Relaxed structures: amorphous Co42Fe39B19

A learned potential made each cell by melting and quenching, and DFT then relaxed it at 0 K.

A cell of the glass, with its volume free (B19Co41Fe38), relaxed in r2SCAN:
98
Lattice="9.992 0 0 0 9.992 0 0 0 9.992" pbc="T T T"
Fe 6.679 4.213 0.079
B 8.476 7.88 0.099
B 3.313 6.422 0.353
Fe 6.54 8.507 0.509
Co 2.809 8.609 0.493
Co 0.272 8.825 0.605
B 9.886 0.871 0.742
Co 1.71 4.704 1.041
Co 8.143 2.491 1.091
Co 9.515 6.32 1.137
B 9.728 4.125 1.161
Co 7.043 6.368 1.261
Co 0.848 2.438 1.402
Fe 3.156 2.693 1.375
Fe 4.508 4.847 1.421
Co 5.458 2.238 1.461
Co 4.686 7.365 1.501
Co 4.662 9.864 1.756
Fe 1.927 0.366 1.867
Fe 7.044 0.49 1.932
B 6.383 3.891 2.102
Fe 8.391 8.488 2.13
Co 2.64 6.409 2.275
Fe 8.217 4.682 2.378
Fe 9.47 0.636 2.73
Fe 0.811 7.887 2.683
Co 6.232 8.183 2.989
Co 3.216 8.621 3.165
B 5.573 1.247 3.291
Fe 9.716 3.09 3.311
Co 2.438 3.958 3.275
Co 0.363 5.45 3.263
Co 3.528 1.363 3.419
Fe 6.122 5.669 3.441
Co 7.22 2.515 3.456
Co 4.883 3.466 3.456
B 3.983 5.317 3.543
Fe 8.4 6.824 3.912
B 9.242 8.959 4.02
Co 7.276 0.169 4.254
Fe 1.405 9.672 4.298
Fe 1.448 2.005 4.494
Co 4.875 9.634 4.536
Fe 2.236 6.194 4.553
Fe 4.484 7.062 4.655
B 3.349 2.944 4.875
B 6.518 3.864 4.886
Fe 8.444 4.491 4.865
Co 0.439 7.615 5.085
Fe 9.341 0.89 5.152
Fe 5.29 1.961 5.325
Fe 6.626 7.923 5.293
B 6.768 5.673 5.446
B 9.982 5.751 5.407
B 9.687 2.847 5.48
Fe 1.274 4.181 5.5
Fe 4.782 4.636 5.541
Co 3.054 0.901 5.923
Fe 2.685 8.221 5.892
Co 7.662 2.44 5.964
Fe 8.712 8.759 6.106
Co 8.374 6.483 6.517
Fe 6.767 0.275 6.651
Co 3.088 5.67 6.676
Fe 4.831 8.864 6.706
Co 0.906 9.507 6.838
Fe 3.317 3.198 6.929
Co 0.954 2.127 7.022
B 5.517 3.084 7.138
Fe 9.378 4.202 7.095
Fe 5.65 6.623 7.112
Co 6.851 4.575 7.281
Fe 0.896 6.459 7.29
Fe 8.998 0.766 7.608
B 1.531 4.242 7.571
Fe 4.832 1.168 7.697
B 4.752 4.696 7.683
B 2.727 1.51 7.983
Co 2.948 9.542 8.009
Co 7.119 8.387 8.096
Fe 3.254 7.293 8.288
Co 7.246 2.334 8.353
Co 9.454 8.075 8.364
B 1.372 8.526 8.728
B 8.255 4.068 8.804
Fe 7.984 6.133 8.908
Fe 2.977 4.943 8.967
Co 4.849 8.869 9.149
Co 1.168 0.608 9.182
Fe 9.612 2.515 9.242
Co 2.002 2.917 9.199
Fe 4.687 3.144 9.187
Co 0.255 4.846 9.173
Co 5.229 6.021 9.364
Co 6.091 0.848 9.7
Co 8.349 0.099 9.772
Co 1.395 6.816 9.803
Co 3.605 0.944 9.89

A cell of the glass, with its volume free (B19Co43Fe40), relaxed in r2SCAN:
102
Lattice="10.1727 0 0 0 10.1727 0 0 0 10.1727" pbc="T T T"
Co 3.835 1.379 0.038
Co 9.089 7.919 0.11
Fe 2.939 9.304 0.25
Co 3.953 3.759 0.349
Co 5.776 9.682 0.444
Fe 3.317 5.989 0.65
Co 7.81 3.22 0.79
Fe 8.407 5.658 0.775
B 0.787 8.416 0.948
Fe 1.598 3.417 1.186
B 2.269 7.55 1.236
Co 1.781 1.005 1.34
Fe 0.645 6.019 1.329
Fe 6.749 7.29 1.371
Fe 9.7 9.981 1.356
B 7.806 9.08 1.519
Co 7.274 0.988 1.661
Fe 4.282 8.065 1.788
B 3.389 2.276 1.943
Co 9.61 1.953 2.003
Fe 5.631 2.939 2.013
Co 5.139 5.662 2.112
Fe 4.364 0.4 2.281
Co 3.418 4.188 2.564
Co 9.677 7.873 2.58
Co 1.99 8.988 2.584
Co 9.641 4.092 2.658
Co 7.196 4.814 2.693
B 7.74 2.803 2.839
B 8.934 5.973 2.802
B 1.476 4.519 3.025
Fe 6.168 9.146 3.034
Fe 2.65 6.524 3.069
B 5.34 7.209 3.373
Co 1.822 2.494 3.538
Fe 8.455 9.834 3.483
Fe 0.585 0.369 3.573
B 5.102 4.366 3.765
Fe 7.612 7.304 3.803
Fe 6.507 1.211 3.877
B 1.056 7.855 3.931
Co 4.363 2.43 4.032
Fe 0.457 5.926 3.977
Co 2.981 0.498 4.216
Co 3.763 8.413 4.184
Fe 9.135 2.147 4.365
Co 6.782 3.378 4.692
Fe 2.833 4.66 4.711
Co 8.541 5.108 4.733
Co 6.107 5.786 4.805
B 5.694 7.977 4.887
B 1.738 9.063 4.937
Co 9.515 7.77 5.199
Fe 0.728 3.641 5.318
Fe 5.05 10.146 5.444
Fe 7.316 9.092 5.528
Fe 4.161 6.601 5.689
Fe 1.874 6.992 5.668
Co 9.507 9.999 5.675
Co 1.349 0.764 5.82
B 5.541 1.999 5.762
Co 7.638 1.228 6.033
Co 3.075 2.39 6.046
Fe 4.791 4.062 5.952
B 6.98 4.676 6.302
Fe 8.672 3.414 6.429
Co 0.011 5.658 6.45
Co 3.122 9.182 6.48
Fe 7.91 6.604 6.568
B 1.308 2.385 7.011
Co 2.429 4.74 6.987
Fe 5.785 7.969 7.099
Fe 0.779 8.484 7.21
Co 6.404 2.991 7.343
Co 4.499 1.376 7.522
Fe 9.871 1.017 7.593
Co 5.686 5.598 7.629
B 1.405 6.445 7.689
Fe 8.51 8.745 7.796
Co 6.573 0.33 7.851
Co 0.203 3.723 7.901
Co 3.36 7.014 7.934
Co 2.186 0.607 8.091
Co 4.282 3.57 8.282
Co 7.901 4.576 8.537
B 2.461 8.801 8.471
Co 8.238 2.237 8.638
Fe 4.472 9.485 8.55
Co 9.668 6.185 8.698
Fe 2.159 2.693 8.941
B 6.533 8.771 8.929
B 4.131 5.431 9.005
Fe 7.373 6.866 8.994
Fe 1.858 5.051 9.271
Co 0.472 9.591 9.346
Co 1.433 7.4 9.528
Fe 6.044 2.019 9.646
Co 8.1 0.079 9.714
Fe 5.09 7.296 9.674
Fe 0.103 1.674 9.894
Fe 9.818 4 10.089
Fe 6.052 4.881 10.153

A cell of the glass, with its volume free (B19Co41Fe38), relaxed in r2SCAN:
98
Lattice="10.0048 0 0 0 10.0048 0 0 0 10.0048" pbc="T T T"
B 0.299 1.149 0.295
Fe 8.175 1.447 0.349
Co 6.075 0.133 0.43
B 8.463 4.588 0.628
Co 4.199 6.86 0.761
Fe 0.684 8.198 0.804
B 4.244 9.232 0.83
Fe 8.011 8.863 0.886
Fe 2.045 0.416 1.249
Co 8.797 6.604 1.206
B 1.696 4.157 1.319
Co 6.648 5.267 1.431
Co 3.096 2.567 1.545
Fe 5.651 2.257 1.564
Co 1.947 6.186 1.566
Fe 4.192 4.637 1.811
B 7.071 7.146 1.961
Co 5.605 8.441 2.042
Fe 9.645 0.224 2.123
Fe 9.884 4.761 2.129
Fe 8.045 3.079 2.24
Co 2.963 8.375 2.215
Fe 0.636 2.441 2.261
Co 7.243 0.421 2.498
Co 4.384 0.501 2.557
B 1.211 9.131 2.847
Fe 5.97 3.894 3.317
Co 2.049 4.285 3.292
Fe 5.451 6.489 3.333
Fe 0.53 7.108 3.294
Co 8.137 8.266 3.309
Co 1.961 0.93 3.612
Fe 7.967 5.745 3.596
Fe 3.094 6.416 3.731
B 4.226 8.379 3.744
Co 3.911 2.61 3.821
B 9.465 3.545 3.768
B 4.085 4.632 3.848
Fe 8.827 1.577 4.124
Co 6.28 1.57 4.17
Co 5.971 9.198 4.216
Fe 2.309 8.638 4.584
Co 0.07 9.488 4.576
Co 0.016 5.141 4.777
Co 7.599 3.619 4.882
Fe 3.993 0.346 5.008
Co 0.992 2.738 4.97
Co 6.779 7.296 5.184
Fe 5.425 5.07 5.416
Fe 2.964 4.235 5.545
Co 7.886 9.596 5.489
B 2.887 2.094 5.591
Fe 9.389 7.393 5.588
Co 4.477 7.653 5.699
Fe 5.178 2.528 5.943
Fe 1.853 6.622 5.915
B 9.606 1.126 6
Co 1.557 0.617 6.174
Co 7.877 5.546 6.192
B 1.056 4.42 6.295
B 1.131 8.572 6.256
Co 7.552 1.655 6.462
Fe 9.276 3.292 6.525
Co 5.753 0.005 6.551
B 3.77 5.848 6.559
Fe 3.051 8.927 7.095
Co 9.577 9.333 7.219
Fe 7.426 7.855 7.297
Co 3.662 1.281 7.369
Co 1.719 2.801 7.416
Fe 6.793 3.881 7.387
Co 9.749 5.641 7.402
Co 5.785 6.222 7.389
Fe 4.248 3.983 7.689
Co 2.08 5.229 7.803
Co 1.204 7.559 8.083
Fe 9.664 1.452 8.17
Co 3.799 6.836 8.299
B 7.796 2.267 8.388
Fe 5.721 1.796 8.477
Fe 7.521 9.977 8.474
Fe 5.002 9.076 8.565
Fe 1.786 0.534 8.737
Co 9.16 3.698 8.893
Fe 7.786 5.687 8.902
B 3.104 2.581 8.971
Fe 9.088 7.765 8.991
Co 5.354 5.137 9.451
B 9.504 9.777 9.548
B 2.234 6.568 9.56
Fe 2.788 8.577 9.65
Co 1.201 2.866 9.828
Fe 2.993 4.625 9.792
Fe 0.438 5.464 9.761
Co 6.416 7.442 9.772
Co 3.942 1.01 9.916
B 4.56 3.15 9.88
Co 6.882 3.433 9.866

A cell of the glass, with its volume free (B19Co43Fe40), relaxed in r2SCAN:
102
Lattice="10.1629 0 0 0 10.1629 0 0 0 10.1629" pbc="T T T"
B 4.646 4.437 0.13
Fe 7.89 7.571 0.082
Fe 1.252 9.336 0.123
Co 6.082 1.187 0.182
Co 1.645 6.725 0.26
Fe 3.561 8.428 0.297
Co 1.131 1.661 0.404
B 9.873 6.267 0.518
Fe 3.44 0.74 0.817
B 5.191 2.866 0.877
Co 5.787 6.501 1.013
Fe 0.483 4.104 1.073
Fe 6.694 4.381 1.133
Fe 5.681 9.211 1.062
B 9.849 0.233 1.214
Co 7.934 10.052 1.207
Co 3.185 3.106 1.498
Fe 3.407 5.762 1.597
Co 9.821 8.186 1.568
B 8.637 3.712 1.654
Fe 7.053 2.173 2.025
Co 8.553 5.773 2.009
Co 9.481 1.93 2.278
Fe 7.365 7.929 2.413
Fe 2.344 8.062 2.356
Fe 1.195 0.037 2.534
Co 4.88 1.52 2.485
Fe 0.78 6.172 2.509
Fe 5.058 3.91 2.778
Fe 4.854 7.598 2.815
Co 3.907 9.708 2.8
Co 1.666 2.22 2.955
Co 6.6 0.071 3.287
Fe 2.471 4.451 3.405
Fe 8.975 9.777 3.422
B 4.396 5.645 3.511
Fe 7.708 3.942 3.553
Fe 10.074 3.892 3.663
Co 6.493 5.854 3.716
B 8.097 1.636 3.85
Co 0.669 8.155 4.001
Fe 8.852 7.003 4.097
Co 2.823 6.56 4.339
Fe 3.639 2.301 4.367
Co 6.122 2.443 4.358
Co 2.405 0.067 4.514
Fe 6.597 8.29 4.641
Co 10.078 1.464 4.692
B 4.933 6.67 4.843
Co 4.922 0.424 4.949
Co 0.644 5.719 4.854
Co 4.042 8.48 4.86
Co 1.742 3.322 5.319
Co 4.508 4.609 5.329
B 0.609 9.782 5.277
B 6.607 4.205 5.525
Fe 7.287 0.548 5.625
Co 8.243 2.791 5.58
Co 8.446 5.276 5.602
Co 8.986 9.094 5.686
Co 1.885 8.112 5.894
Co 6.311 6.228 6.222
B 7.923 7.388 6.174
Fe 1.658 1.171 6.404
B 3.471 3.144 6.434
Co 10.16 4.027 6.567
Co 2.14 5.365 6.567
Co 5.431 2.619 6.671
Fe 10.064 7.044 6.678
Fe 3.498 9.574 6.793
B 5.367 0.646 6.932
Fe 4.085 6.827 6.906
Fe 5.925 8.785 6.862
Co 9.286 1.277 7.172
B 6.009 4.491 7.171
B 3.8 1.526 7.361
Co 0.587 9.474 7.53
Fe 8.065 3.711 7.736
Co 2.085 2.881 7.909
Co 4.129 4.446 7.923
Co 8.173 6.301 7.912
Co 8.116 8.779 7.859
Fe 7.101 1.085 8.089
Fe 2.083 7.736 8.239
B 2.498 5.753 8.436
B 4.052 8.36 8.413
B 0.753 1.188 8.493
Fe 0.423 5.344 8.618
Fe 2.615 0.376 8.743
Co 10.158 3.052 8.818
Co 4.956 10.119 8.79
Fe 6.207 5.582 8.941
Fe 6.181 3.251 9.094
Fe 9.964 7.714 9.094
Co 5.893 7.881 9.064
Co 4.009 2.411 9.322
Fe 9.231 10.137 9.391
Co 4.001 6.372 9.473
B 7.039 9.593 9.525
Fe 2.45 4.287 9.834
Fe 8.523 4.872 9.877
Fe 8.495 2.284 10.153
